Relaxed structures: R-3m RbDyO2(0001) on Fd-3m Si(110)

10 cells of RbDyO2(0001) on 5 of Si(110), with [5-1-40] along [1-11]; the film is strained by +4.9% and −4.4% in the plane and +0.0% along its normal. The learned potential PET-MAD placed the film on the substrate, for up to three pairs of terminations. DFT then relaxed up to 6 Å on each side of the interface, with the rest of the substrate held and the rest of the film rigid, and the same atoms of each slab alone.

The interface (30 Dy, 10 H, 60 O, 30 Rb and 120 Si atoms), relaxed in r2SCAN+rVV10:
250
Lattice="-7.6806 5.431 0 -3.8403 -10.862 0 0 0 60.48" pbc="T T F"
H -3.832 -8.639 7.783
H -9.589 -6.282 7.783
H -5.749 -6.282 7.783
H -7.672 -3.208 7.783
H -3.832 -3.208 7.783
H -9.589 -0.851 7.783
H -5.749 -0.851 7.783
H -1.909 -0.851 7.783
H -7.672 2.223 7.783
H -3.832 2.223 7.783
Si -3.832 -9.507 8.999
Si -9.593 -5.411 8.998
Si -5.753 -5.411 8.998
Si -1.913 -5.411 8.998
Si -7.672 -4.076 8.999
Si -3.832 -4.076 8.999
Si -5.753 0.02 8.998
Si -1.913 0.02 8.998
Si -7.672 1.355 8.999
Si -3.832 1.355 8.999
Si -7.675 -8.139 10.899
Si -3.834 -8.139 10.899
Si -9.594 -6.785 10.898
Si -5.754 -6.785 10.898
Si -7.675 -2.708 10.899
Si -3.834 -2.708 10.899
Si -9.594 -1.354 10.898
Si -5.754 -1.354 10.898
Si -1.913 -1.354 10.898
Si -7.675 2.723 10.899
Si -3.836 -9.503 12.811
Si -9.598 -5.427 12.813
Si -5.758 -5.427 12.813
Si -1.918 -5.427 12.813
Si -7.677 -4.072 12.811
Si -3.836 -4.072 12.811
Si -5.758 0.004 12.813
Si -1.918 0.004 12.813
Si -7.677 1.359 12.811
Si -3.836 1.359 12.811
Si -3.84 -8.147 14.726
Si -5.76 -6.789 14.726
Si -7.681 -2.716 14.726
Si -3.84 -2.716 14.726
Si -9.601 -1.358 14.726
Si -5.76 -1.358 14.726
Si -1.92 -1.358 14.726
Si -7.681 2.716 14.726
Si -3.84 2.716 14.726
Si -5.76 4.073 14.726
Si -3.84 -9.504 16.646
Si -9.601 -5.431 16.646
Si -5.76 -5.431 16.646
Si -1.92 -5.431 16.646
Si -7.681 -4.073 16.646
Si -3.84 -4.073 16.646
Si -5.76 0 16.646
Si -1.92 0 16.646
Si -7.681 1.358 16.646
Si -3.84 1.358 16.646
Si -3.84 -8.147 18.566
Si -5.76 -6.789 18.566
Si -7.681 -2.716 18.566
Si -3.84 -2.716 18.566
Si -9.601 -1.358 18.566
Si -5.76 -1.358 18.566
Si -1.92 -1.358 18.566
Si -7.681 2.716 18.566
Si -3.84 2.715 18.566
Si -5.76 4.073 18.566
Si -3.84 -9.504 20.486
Si -9.601 -5.431 20.486
Si -5.76 -5.431 20.486
Si -1.92 -5.431 20.486
Si -7.681 -4.073 20.486
Si -3.84 -4.073 20.486
Si -5.76 0 20.486
Si -1.92 0 20.486
Si -7.681 1.358 20.486
Si -3.84 1.358 20.486
Si -3.84 -8.147 22.407
Si -5.76 -6.789 22.407
Si -7.681 -2.716 22.407
Si -3.84 -2.716 22.407
Si -9.601 -1.358 22.407
Si -5.76 -1.358 22.407
Si -1.92 -1.358 22.407
Si -7.681 2.716 22.407
Si -3.84 2.715 22.407
Si -5.76 4.073 22.407
Si -3.84 -9.504 24.327
Si -9.601 -5.431 24.327
Si -5.76 -5.431 24.327
Si -1.92 -5.431 24.327
Si -7.681 -4.073 24.327
Si -3.84 -4.073 24.327
Si -5.76 0 24.327
Si -1.92 0 24.327
Si -7.681 1.358 24.327
Si -3.84 1.358 24.327
Si -5.76 -6.804 26.241
Si -9.597 -1.371 26.241
Si -5.762 -1.37 26.245
Si -1.914 -1.369 26.243
Si -5.762 4.06 26.242
Si -3.838 -8.164 26.277
Si -7.68 -2.738 26.275
Si -3.838 -2.728 26.271
Si -7.679 2.693 26.279
Si -3.841 2.695 26.276
Si -3.84 -9.473 28.247
Si -9.614 -5.411 28.165
Si -5.76 -5.41 28.159
Si -1.918 -5.41 28.162
Si -7.685 -4.066 28.231
Si -3.838 -4.059 28.22
Si -5.769 0.016 28.173
Si -1.916 0.022 28.166
Si -3.843 1.363 28.229
Si -7.681 1.385 28.252
Si -5.763 -7.199 29.615
Si -9.624 -1.785 29.597
Si -5.779 -1.784 29.62
Si -1.934 -1.786 29.599
Si -5.809 3.65 29.608
Si -7.699 -2.899 30.317
Si -3.854 -2.906 30.311
Si -3.86 2.563 30.292
Si -3.854 -8.321 30.355
Si -7.712 2.532 30.364
Rb -2.183 -5.389 33.638
Rb -8.264 -6.47 33.664
Rb -9.167 -3.246 33.675
Rb -2.851 -2.115 33.701
Rb -3.737 1.1 33.684
O -2.87 -7.241 35.587
O -9.776 -5.076 35.593
O -3.62 -3.984 35.585
O -4.394 -0.728 35.598
O -5.163 2.534 35.591
O -5.696 -9.44 35.68
O -6.459 -6.176 35.675
O -7.237 -2.921 35.667
O -1.076 -1.827 35.694
O -8.001 0.344 35.667
Dy -3.638 -9.105 36.636
Dy -4.399 -5.844 36.627
Dy -5.173 -2.589 36.616
Dy -5.94 0.671 36.631
Dy -6.7 3.93 36.633
Dy -7.056 -8.009 36.793
Dy -7.825 -4.749 36.791
Dy -1.678 -3.668 36.797
Dy -8.595 -1.493 36.781
Dy -2.449 -0.406 36.807
O -6.52 -1.146 37.849
O -4.98 -7.659 37.857
O -8.493 -6.584 37.928
O -2.351 -5.501 37.924
O -5.749 -4.399 37.853
O -9.266 -3.324 37.922
O -3.121 -2.243 37.928
O -0.371 -0.054 37.867
O -3.889 1.02 37.93
O -7.281 2.11 37.861
Rb -5.686 -9.527 39.957
Rb -2.998 -7.354 39.957
Rb -6.454 -6.268 39.957
Rb -9.911 -5.182 39.957
Rb -3.766 -4.096 39.957
Rb -7.222 -3.01 39.957
Rb -1.078 -1.923 39.957
Rb -4.534 -0.837 39.957
Rb -7.991 0.249 39.957
Rb -5.302 2.421 39.957
O -3.63 -9.148 42.053
O -7.087 -8.062 42.053
O -4.398 -5.889 42.053
O -7.855 -4.803 42.053
O -1.71 -3.717 42.053
O -5.166 -2.631 42.053
O -8.623 -1.544 42.053
O -2.478 -0.458 42.053
O -5.934 0.628 42.053
O -6.703 3.887 42.053
Dy -5.046 -7.716 43.196
Dy -8.502 -6.63 43.196
Dy -2.357 -5.544 43.196
Dy -5.814 -4.457 43.196
Dy -9.27 -3.371 43.196
Dy -3.126 -2.285 43.196
Dy -6.582 -1.199 43.196
Dy -0.437 -0.113 43.196
Dy -3.893 0.974 43.196
Dy -7.35 2.06 43.196
O -5.692 -9.543 44.34
O -3.004 -7.371 44.34
O -6.46 -6.285 44.34
O -9.916 -5.198 44.34
O -3.772 -4.112 44.34
O -7.228 -3.026 44.34
O -1.083 -1.94 44.34
O -4.54 -0.854 44.34
O -7.996 0.233 44.34
O -5.308 2.405 44.34
Rb -3.638 -9.165 46.435
Rb -7.094 -8.079 46.435
Rb -4.406 -5.906 46.435
Rb -7.863 -4.82 46.435
Rb -1.718 -3.734 46.435
Rb -5.174 -2.648 46.435
Rb -8.631 -1.561 46.435
Rb -2.486 -0.475 46.435
Rb -5.942 0.611 46.435
Rb -6.71 3.87 46.435
O -5.129 -7.785 48.532
O -8.525 -6.682 48.478
O -2.38 -5.596 48.478
O -5.897 -4.526 48.532
O -9.293 -3.424 48.478
O -3.148 -2.337 48.478
O -6.665 -1.268 48.532
O -0.52 -0.182 48.532
O -3.917 0.921 48.478
O -7.433 1.991 48.532
Dy -3.064 -7.431 49.591
Dy -9.976 -5.259 49.591
Dy -3.832 -4.172 49.591
Dy -4.6 -0.914 49.591
Dy -5.368 2.345 49.591
Dy -6.48 -6.34 49.761
Dy -7.248 -3.081 49.761
Dy -1.104 -1.995 49.761
Dy -8.016 0.178 49.761
Dy -1.872 1.264 49.761
O -3.652 -9.259 50.738
O -4.42 -6 50.738
O -5.188 -2.742 50.738
O -5.956 0.517 50.738
O -6.724 3.775 50.738
O -7.24 -8.193 50.836
O -8.008 -4.935 50.836
O -1.863 -3.848 50.836
O -8.776 -1.676 50.836
O -2.631 -0.59 50.836
Rb -8.74 -6.81 52.664
Rb -2.595 -5.724 52.664
Rb -9.508 -3.552 52.664
Rb -3.363 -2.465 52.664
Rb -4.131 0.793 52.664

The strained slab of R-3m RbDyO2(0001) alone (30 Dy, 60 O and 30 Rb atoms), relaxed in r2SCAN+rVV10:
120
Lattice="-7.6806 5.431 0 -3.8403 -10.862 0 0 0 32" pbc="T T F"
Rb -8.301 -6.476 6.591
Rb -2.168 -5.391 6.592
Rb -9.077 -3.218 6.591
Rb -2.923 -2.13 6.592
Rb -3.714 1.122 6.591
O -2.876 -7.252 8.344
O -9.788 -5.08 8.343
O -3.644 -3.993 8.344
O -4.413 -0.736 8.344
O -5.181 2.524 8.344
O -5.714 -9.443 8.447
O -7.249 -2.926 8.45
O -8.017 0.334 8.45
O -6.479 -6.183 8.451
O -1.103 -1.839 8.451
Dy -3.654 -9.107 9.432
Dy -4.421 -5.847 9.435
Dy -5.189 -2.589 9.433
Dy -5.958 0.67 9.436
Dy -6.724 3.928 9.434
Dy -7.062 -8.012 9.615
Dy -7.831 -4.753 9.618
Dy -1.686 -3.667 9.617
Dy -8.6 -1.495 9.616
Dy -2.455 -0.408 9.617
O -5 -7.668 10.641
O -5.767 -4.408 10.643
O -6.536 -1.15 10.642
O -0.391 -0.063 10.641
O -7.303 2.109 10.643
O -8.526 -6.597 10.702
O -2.381 -5.511 10.703
O -9.294 -3.339 10.702
O -3.149 -2.252 10.703
O -3.917 1.007 10.703
Rb -3.026 -7.367 12.763
Rb -6.482 -6.281 12.763
Rb -9.939 -5.194 12.763
Rb -3.794 -4.108 12.763
Rb -7.25 -3.022 12.763
Rb -1.106 -1.936 12.763
Rb -4.562 -0.85 12.763
Rb -8.019 0.237 12.763
Rb -1.874 1.323 12.763
Rb -5.33 2.409 12.763
O -3.658 -9.16 14.859
O -7.115 -8.074 14.859
O -4.426 -5.901 14.859
O -7.883 -4.815 14.859
O -1.738 -3.729 14.859
O -5.194 -2.643 14.859
O -8.651 -1.557 14.859
O -2.506 -0.47 14.859
O -5.963 0.616 14.859
O -6.731 3.874 14.859
Dy -5.074 -7.728 16.002
Dy -8.53 -6.642 16.002
Dy -2.385 -5.556 16.002
Dy -5.842 -4.47 16.002
Dy -9.298 -3.384 16.002
Dy -3.153 -2.297 16.002
Dy -6.61 -1.211 16.002
Dy -0.465 -0.125 16.002
Dy -3.921 0.961 16.002
Dy -7.378 2.047 16.002
O -3.032 -7.383 17.146
O -6.488 -6.297 17.146
O -9.944 -5.211 17.146
O -3.8 -4.124 17.146
O -7.256 -3.038 17.146
O -1.111 -1.952 17.146
O -4.568 -0.866 17.146
O -8.024 0.22 17.146
O -1.879 1.307 17.146
O -5.336 2.393 17.146
Rb -3.666 -9.177 19.241
Rb -7.122 -8.091 19.241
Rb -4.434 -5.919 19.241
Rb -7.891 -4.832 19.241
Rb -1.746 -3.746 19.241
Rb -5.202 -2.66 19.241
Rb -8.659 -1.574 19.241
Rb -2.514 -0.488 19.241
Rb -5.97 0.599 19.241
Rb -6.738 3.857 19.241
O -5.157 -7.797 21.338
O -8.553 -6.694 21.284
O -2.408 -5.608 21.284
O -5.925 -4.539 21.338
O -9.321 -3.436 21.284
O -3.176 -2.35 21.284
O -6.693 -1.28 21.338
O -0.548 -0.194 21.338
O -3.945 0.909 21.284
O -7.461 1.978 21.338
Dy -3.092 -7.443 22.397
Dy -10.004 -5.271 22.397
Dy -3.86 -4.185 22.397
Dy -4.628 -0.926 22.397
Dy -5.396 2.333 22.397
Dy -6.508 -6.352 22.567
Dy -7.276 -3.093 22.567
Dy -1.132 -2.007 22.567
Dy -8.044 0.165 22.567
Dy -1.9 1.252 22.567
O -3.68 -9.271 23.544
O -4.448 -6.013 23.544
O -5.216 -2.754 23.544
O -5.984 0.504 23.544
O -6.752 3.763 23.544
O -7.268 -8.206 23.642
O -8.036 -4.947 23.642
O -1.891 -3.861 23.642
O -8.804 -1.688 23.642
O -2.659 -0.602 23.642
Rb -8.768 -6.823 25.47
Rb -2.623 -5.736 25.47
Rb -9.536 -3.564 25.47
Rb -3.391 -2.478 25.47
Rb -4.16 0.781 25.47
